Relaxed structures from a DFT study of self-trapped holes (a peroxide at charge +2) in amorphous In-Ga-Zn oxide (In:Ga:Zn = 5:1:3)

They can include metastable forms and reference structures, such as a clean host or a free molecule. Learned potentials proposed many of the starting structures, and made any amorphous part.

A periodic cell (Ga8In40O96Zn24, charge +2), relaxed in r2SCAN:
168
Lattice="12.9704 0 0 0 12.9704 0 0 0 12.9704" pbc="T T T"
O 10.839 7.031 0.052
O 7.392 11.029 0.099
O 10.284 2.772 0.183
O 0.302 4.545 0.19
In 11.134 4.906 0.513
Zn 12.191 11.276 0.483
O 10.615 10.067 0.59
O 7.499 1.431 0.767
Zn 4.083 4.377 0.909
O 2.952 6.018 0.991
O 10.987 12.851 0.99
O 2.234 0.725 1.098
Zn 4.202 0.696 1.06
In 1.128 2.75 1.082
In 7.404 4.417 1.112
In 4.118 7.769 1.098
O 5.904 8.878 1.257
In 2.875 11.087 1.252
O 4.867 11.797 1.311
Zn 9.243 2.031 1.621
Zn 7.567 7.865 1.641
O 2.632 9.088 1.581
O 0.725 11.245 1.755
In 0.558 9.034 2.087
In 6.552 10.662 2.121
Ga 10.168 9.835 2.292
O 7.45 6.132 2.353
O 10.494 5.317 2.486
Zn 6.785 1.588 2.562
O 12.904 1.822 2.639
O 4.868 4.139 2.637
O 7.946 3.289 2.725
O 0.533 7.024 2.677
O 8.407 9.345 2.693
O 4.857 1.304 2.824
O 1.939 3.86 2.84
In 11.392 0.279 2.911
In 1.403 0.149 3.012
In 2.252 5.95 3.057
O 11.518 8.867 3.116
O 6.984 12.54 3.067
O 4.281 7.057 3.163
Zn 5.71 5.731 3.316
O 9.678 1.298 3.416
O 10.338 11.316 3.407
O 2.986 11.786 3.393
In 3.646 2.81 3.689
In 11.722 6.574 3.735
In 8.865 5.13 3.882
In 4.912 12.419 3.899
O 5.539 10.32 4.027
In 8.661 12.452 4.245
O 0.889 9.686 4.305
O 12.782 12.448 4.255
O 2.123 1.547 4.417
In 0.467 2.987 4.425
O 12.359 4.736 4.651
In 4.799 8.397 4.69
In 11.915 10.43 4.728
O 6.812 5.159 4.785
O 9.727 6.919 4.82
In 8.632 8.835 4.774
Zn 2.297 10.921 4.969
O 2.178 6.335 5.143
O 6.824 8.002 5.111
O 7.548 1.364 5.386
O 8.061 10.826 5.505
In 9.865 1.923 5.574
O 4.554 2.987 5.572
In 6.676 3.242 5.564
O 9.01 3.824 5.622
In 1.381 8.175 5.628
O 10.16 12.822 5.687
O 12.469 7.232 5.756
O 3.344 9.444 5.762
O 12.013 2.06 5.943
O 10.318 9.479 5.899
Zn 6.192 10.67 5.967
O 5.147 12.446 5.983
O 1.552 3.688 6.161
In 12.887 0.195 6.28
O 1.874 12.156 6.436
In 0.159 5.271 6.529
In 6.658 6.396 6.486
O 4.692 7.091 6.454
Zn 10.725 7.624 6.526
O 12.304 11.17 6.715
Zn 6.763 0.359 6.816
Ga 3.134 3.021 6.774
Zn 3.167 6.028 6.811
In 9.739 11.246 6.961
Zn 3.618 12.743 7.274
O 6.796 4.273 7.434
Zn 8.802 3.814 7.609
O 1.577 8.951 7.58
O 2.895 1.553 7.82
O 9.628 1.974 7.786
O 5.812 10.045 7.767
O 3.561 4.457 7.929
In 3.757 9.333 7.902
O 8.001 12.265 7.94
O 1.414 6.239 8.024
O 7.76 7.268 8.004
In 1.02 10.95 7.994
O 11.85 4.537 8.059
O 5.756 1.203 8.313
In 11.623 2.497 8.333
O 0.075 0.908 8.408
O 10.845 7.652 8.393
Zn 5.286 4.414 8.662
O 10.594 11.933 8.678
Zn 6.488 8.439 8.806
O 3.051 11.224 8.762
O 5.077 12.918 8.782
Ga 1.612 1.667 9.114
In 0.698 7.931 9.203
O 4.653 7.964 9.174
O 9.271 4.551 9.274
Zn 2.109 4.883 9.29
In 6.679 11.367 9.302
In 9.262 0.389 9.428
Zn 7.888 5.921 9.436
Zn 9.452 8.52 9.488
In 11.034 5.855 9.556
O 0.261 10.128 9.747
O 1.076 3.312 9.755
Zn 6.404 1.823 10.014
O 6.089 5.591 9.992
O 7.723 9.572 10.113
O 10.594 1.841 10.331
In 11.548 11.186 10.305
O 4.821 3.115 10.397
O 7.369 0.185 10.495
O 9.244 6.867 10.499
O 2.274 8.521 10.465
O 2.505 0.944 10.632
O 12.507 7.057 10.646
Ga 3.707 7.393 10.644
In 3.747 12.088 10.601
O 2.849 5.755 10.858
O 10.627 9.348 10.954
O 5.46 10.999 11
O 7.424 3.074 11.062
In 9.443 3.5 11.193
Zn 12.923 3.517 11.331
Ga 6.047 4.304 11.259
O 11.288 4.547 11.262
O 9.87 12.216 11.299
Ga 3.653 2.203 11.487
Zn 1.414 9.88 11.507
O 12.627 12.213 11.759
Ga 11.815 8.193 11.969
In 6.268 9.318 12.031
O 4.759 0.795 12.129
O 4.752 7.888 12.065
In 9.166 10.394 12.137
O 2.453 11.419 12.128
Zn 1.304 0.19 12.235
In 11.201 0.923 12.215
Ga 9.142 6.886 12.296
O 0.171 1.861 12.355
Zn 1.847 5.464 12.449
In 6.755 12.949 12.49
O 8.832 5.103 12.725
O 2.921 3.229 12.815
O 8.125 8.34 12.755
O 0.139 9.167 12.837
O 5.745 4.75 12.963

A periodic cell (Ga8In40O96Zn24, charge +2), relaxed in HSE06:
168
Lattice="12.9704 0 0 0 12.9704 0 0 0 12.9704" pbc="T T T"
O 10.846 7.019 0.035
O 7.371 11.033 0.082
O 10.292 2.781 0.166
O 0.302 4.542 0.189
In 11.133 4.902 0.503
Zn 12.184 11.301 0.5
O 10.613 10.096 0.615
O 7.521 1.386 0.78
Zn 4.093 4.388 0.91
O 2.969 6.038 0.997
O 11.01 12.893 1
O 2.226 0.708 1.117
Zn 4.199 0.68 1.071
In 1.135 2.753 1.082
In 7.432 4.456 1.115
In 4.119 7.797 1.099
O 5.912 8.886 1.237
In 2.843 11.091 1.275
O 4.826 11.78 1.374
Zn 9.249 2.029 1.605
Zn 7.577 7.887 1.641
O 2.619 9.092 1.571
O 0.714 11.224 1.769
In 0.551 9.027 2.089
In 6.528 10.659 2.118
Ga 10.183 9.842 2.314
O 7.462 6.148 2.353
O 10.513 5.313 2.483
Zn 6.789 1.58 2.561
O 12.92 1.836 2.644
O 7.957 3.296 2.691
O 4.842 4.157 2.657
O 0.54 7.027 2.688
O 8.421 9.359 2.702
O 4.859 1.304 2.837
O 1.944 3.872 2.837
In 11.401 0.305 2.919
In 1.409 0.169 3.03
In 2.264 5.96 3.054
O 11.534 8.879 3.123
O 6.983 12.516 3.073
O 4.299 7.078 3.151
Zn 5.72 5.734 3.316
O 9.677 1.291 3.413
O 10.358 11.331 3.412
O 2.965 11.797 3.419
In 3.647 2.815 3.69
In 11.735 6.563 3.74
In 8.887 5.126 3.879
In 4.904 12.403 3.882
O 5.52 10.303 4.02
In 8.665 12.436 4.224
O 0.878 9.681 4.341
O 12.786 12.47 4.251
O 2.118 1.573 4.42
In 0.474 3.008 4.419
O 12.366 4.739 4.663
In 4.802 8.378 4.706
In 11.925 10.458 4.734
O 6.847 5.151 4.773
O 9.735 6.928 4.795
In 8.639 8.839 4.771
Zn 2.307 10.898 4.986
O 2.19 6.365 5.121
O 6.836 8.023 5.124
O 7.529 1.398 5.384
O 8.06 10.824 5.497
In 9.856 1.918 5.563
O 4.545 3.006 5.569
In 6.66 3.254 5.567
O 9.043 3.823 5.609
In 1.368 8.167 5.642
O 10.11 12.83 5.682
O 12.472 7.212 5.766
O 3.353 9.415 5.788
O 12.013 2.045 5.923
O 10.322 9.503 5.887
Zn 6.186 10.664 5.952
O 5.144 12.442 5.961
O 1.558 3.711 6.154
In 12.938 0.22 6.272
O 4.721 7.016 6.393
O 1.876 12.147 6.45
In 0.151 5.263 6.543
In 6.682 6.391 6.458
Zn 10.733 7.647 6.516
O 12.302 11.225 6.709
Zn 6.76 0.358 6.8
Ga 3.131 3.031 6.774
Zn 3.17 6.013 6.787
In 9.722 11.26 6.947
Zn 3.62 12.752 7.273
O 6.803 4.272 7.422
Zn 8.803 3.798 7.597
O 1.554 8.965 7.581
O 2.882 1.561 7.809
O 9.636 1.959 7.78
O 5.786 10.048 7.76
O 3.567 4.456 7.933
In 3.732 9.372 7.922
O 7.987 12.259 7.941
O 1.414 6.249 8.014
O 7.72 7.248 8.002
In 0.994 10.951 7.994
O 11.874 4.516 8.078
O 5.747 1.169 8.318
In 11.61 2.486 8.31
O 0.084 0.947 8.4
O 10.779 7.625 8.382
Zn 5.295 4.436 8.658
O 10.541 11.858 8.704
Zn 6.449 8.43 8.783
O 3.021 11.23 8.776
O 5.082 12.914 8.776
Ga 1.625 1.68 9.126
O 4.603 7.946 9.134
In 0.733 7.932 9.211
O 9.283 4.541 9.261
Zn 2.122 4.898 9.291
In 6.665 11.354 9.29
In 9.264 0.36 9.434
Zn 7.893 5.908 9.421
In 11.025 5.854 9.542
Zn 9.427 8.511 9.506
O 0.241 10.137 9.742
O 1.127 3.317 9.791
Zn 6.405 1.806 10.009
O 6.104 5.563 10.011
O 7.674 9.547 10.102
O 10.581 1.817 10.329
In 11.531 11.168 10.326
O 4.836 3.091 10.421
O 7.373 0.166 10.484
O 9.238 6.85 10.5
O 2.277 8.556 10.466
O 2.524 0.935 10.636
O 12.492 7.077 10.606
Ga 3.699 7.419 10.646
In 3.737 12.067 10.61
O 2.81 5.803 10.867
O 7.452 3.055 11.045
O 10.603 9.346 10.976
O 5.436 10.97 10.964
In 9.461 3.497 11.177
O 11.291 4.548 11.248
Zn 12.931 3.516 11.332
Ga 6.071 4.269 11.264
O 9.867 12.206 11.32
Ga 3.672 2.179 11.508
Zn 1.391 9.893 11.518
O 12.615 12.211 11.758
Ga 11.813 8.185 11.954
In 6.278 9.32 12.011
O 4.782 0.769 12.147
O 4.749 7.911 12.06
O 2.451 11.422 12.143
Zn 1.301 0.189 12.236
In 11.209 0.928 12.212
In 9.17 10.4 12.176
Ga 9.148 6.888 12.289
O 0.173 1.861 12.365
Zn 1.834 5.509 12.475
In 6.79 12.962 12.473
O 8.843 5.107 12.72
O 8.137 8.345 12.75
O 2.949 3.188 12.848
O 0.13 9.142 12.837
O 5.771 4.7 12.968

A periodic cell (Ga8In40O96Zn24, charge +1, net moment 1 μB), relaxed in HSE06:
168
Lattice="12.9704 0 0 0 12.9704 0 0 0 12.9704" pbc="T T T"
O 10.778 6.996 0.022
O 7.306 11.136 0.006
O 10.323 2.767 0.199
O 0.31 4.509 0.224
In 11.123 4.896 0.524
O 10.521 10.105 0.545
Zn 12.163 11.242 0.476
Zn 4.111 4.346 0.916
O 7.515 1.494 0.985
O 2.985 5.997 1.028
O 11.034 12.852 1.001
O 2.271 0.675 1.146
Zn 4.282 0.651 1.15
In 1.185 2.719 1.094
In 4.102 7.779 1.147
In 7.399 4.412 1.171
O 5.898 8.889 1.258
In 2.807 11.088 1.301
O 4.768 11.728 1.449
Zn 7.571 7.867 1.639
O 2.593 9.074 1.575
Zn 9.288 2.107 1.685
O 0.691 11.192 1.767
In 0.533 9.003 2.096
In 6.522 10.682 2.071
Ga 10.169 9.857 2.264
O 7.41 6.142 2.352
O 10.514 5.3 2.509
O 0.001 1.817 2.653
O 4.867 4.16 2.669
O 0.546 7.003 2.708
O 8.423 9.342 2.673
O 8.091 3.386 2.768
In 11.446 0.284 2.905
O 4.897 1.283 2.913
Zn 6.901 1.616 2.929
O 1.985 3.849 2.869
In 1.455 0.19 3.072
In 2.274 5.935 3.083
O 11.512 8.875 3.08
O 7.007 12.435 3.055
O 4.29 7.074 3.193
O 9.759 1.305 3.439
Zn 5.729 5.721 3.393
O 10.361 11.322 3.405
O 2.968 11.793 3.473
In 3.721 2.814 3.747
In 11.732 6.526 3.748
In 4.929 12.393 3.939
In 8.857 5.066 3.961
O 5.525 10.324 4.074
O 12.81 12.439 4.247
In 8.674 12.459 4.214
O 0.858 9.647 4.346
In 0.532 2.998 4.439
O 2.176 1.578 4.463
O 12.392 4.714 4.683
In 4.791 8.421 4.712
In 8.666 8.838 4.732
In 11.915 10.438 4.72
O 6.849 5.141 4.843
O 9.726 6.891 4.822
O 7.31 1.39 5.005
Zn 2.264 10.885 4.995
O 6.845 8.054 5.077
O 2.199 6.334 5.16
O 8.086 10.81 5.48
In 9.979 1.952 5.575
O 4.549 3.093 5.644
O 8.953 3.713 5.749
In 1.368 8.147 5.661
O 10.074 12.847 5.7
O 12.088 2.023 5.83
O 12.473 7.193 5.755
O 3.311 9.419 5.795
In 6.675 3.279 5.859
O 10.334 9.474 5.88
Zn 6.231 10.674 5.995
O 5.163 12.471 6.072
O 1.552 3.668 6.243
In 12.919 0.204 6.275
O 1.855 12.163 6.444
In 6.727 6.524 6.472
O 4.721 7.139 6.451
Zn 10.732 7.613 6.521
In 0.161 5.249 6.565
Zn 6.826 0.46 6.738
O 12.296 11.212 6.706
Ga 3.155 3.057 6.844
Zn 3.21 6.049 6.817
In 9.7 11.24 6.931
Zn 3.595 12.729 7.258
O 6.791 4.728 7.54
O 1.55 8.961 7.6
O 9.845 1.819 7.805
O 6.929 2.116 7.767
O 5.78 10.008 7.769
O 3.029 1.557 7.895
Zn 8.569 3.389 7.851
In 3.742 9.319 7.929
O 7.943 12.233 7.902
O 3.555 4.506 7.995
O 1.396 6.264 8.027
In 1.002 10.954 7.993
O 11.925 4.499 8.127
O 7.814 7.415 8.062
O 0.16 0.924 8.401
O 10.876 7.582 8.384
In 11.696 2.492 8.483
Zn 5.261 4.67 8.749
O 3.07 11.28 8.704
O 10.498 11.791 8.707
Zn 6.434 8.423 8.886
O 5.189 0.017 9.229
Ga 1.694 1.641 9.164
In 0.666 7.934 9.212
O 4.6 7.873 9.17
O 9.281 4.42 9.291
Zn 2.051 4.896 9.307
Zn 7.904 5.835 9.286
In 6.666 11.287 9.296
In 9.259 0.357 9.382
Zn 9.401 8.435 9.428
Zn 6.293 1.73 9.56
In 11.019 5.803 9.563
O 0.234 10.15 9.736
O 1.083 3.271 9.781
O 7.75 9.582 10.147
O 6.22 5.494 10.19
O 4.875 2.989 10.35
In 11.499 11.147 10.331
O 7.304 0.12 10.407
O 10.626 1.791 10.364
O 2.256 8.567 10.441
O 9.244 6.786 10.461
O 12.482 7.055 10.642
In 3.782 12.007 10.639
O 2.559 0.904 10.683
Ga 3.654 7.413 10.686
O 5.316 10.666 10.816
O 2.757 5.797 10.877
O 10.578 9.323 10.939
O 7.5 2.752 11.033
In 9.447 3.454 11.218
Ga 6.197 4.03 11.251
O 11.296 4.513 11.277
O 9.803 12.239 11.302
Zn 12.942 3.489 11.383
Ga 3.761 2.125 11.536
Zn 1.363 9.876 11.526
O 12.601 12.189 11.746
Ga 11.751 8.172 11.953
O 4.704 7.849 12.115
In 6.22 9.295 12.062
In 9.068 10.381 12.071
O 2.444 11.396 12.145
Zn 1.316 0.16 12.241
O 4.848 0.755 12.247
In 11.221 0.907 12.232
Ga 9.083 6.832 12.247
O 0.196 1.823 12.391
In 6.954 0.263 12.46
Zn 1.848 5.463 12.508
O 8.789 5.056 12.715
O 8.074 8.298 12.723
O 2.957 3.172 12.82
O 0.074 9.14 12.836
O 5.787 4.408 12.953
